Relaxed structures from a DFT study of the aqueous oxidation of the Ge-H bond of GeH(GeH3)(OH)-H (a cluster model of germanium) by H2O2; 3 further explicit waters, one-step oxidation

They can include metastable forms and fragments. Learned potentials proposed many of the starting structures.

The reactants' complex (2 Ge, 14 H and 6 O atoms, singlet), relaxed in B3LYP-D4 in a continuum of water:
22
pbc="F F F"
O -1.873 0.331 0.56
Ge -2.259 -1.268 -0.259
Ge -0.201 -2.542 -0.553
H -2.933 -0.825 -1.569
O -0.183 1.421 -2.027
O -0.602 2.146 -0.851
O 2.259 0.512 -1.217
O 0.139 0.127 2.426
O 1.499 2.037 0.959
H -1.209 0.211 1.286
H -3.281 -1.984 0.651
H 0.608 -2.013 -1.752
H 0.664 -2.434 0.719
H -0.539 -4.027 -0.796
H 0.707 1.058 -1.763
H -1.139 1.457 -0.345
H 2.193 -0.429 -0.993
H 2.227 0.984 -0.356
H 0.71 0.807 1.998
H 0.578 -0.718 2.24
H 1.868 2.868 1.294
H 0.766 2.283 0.347

The products' complex (2 Ge, 14 H and 6 O atoms, singlet), relaxed in B3LYP-D4 in a continuum of water:
22
pbc="F F F"
O -0.883 1.247 -0.022
Ge 0.303 0.58 -1.235
Ge 2.482 1.636 -0.998
H -0.293 -1.691 -0.917
O 0.39 1.178 2.408
O 0.545 -1.174 -0.8
O -1.865 -2.471 -0.996
O 1.368 -1.307 1.794
O -3.083 -0.332 0.193
H -0.461 1.307 0.874
H -0.478 0.647 -2.558
H 3.402 1.184 -2.146
H 3.087 1.219 0.352
H 2.305 3.163 -1.043
H 1.145 1.786 2.429
H -2.165 -2.558 -1.913
H 0.788 0.282 2.262
H -2.404 -1.731 -0.616
H 0.883 -2.014 2.246
H 1.062 -1.343 0.851
H -2.32 0.301 0.125
H -3.808 0.09 -0.292
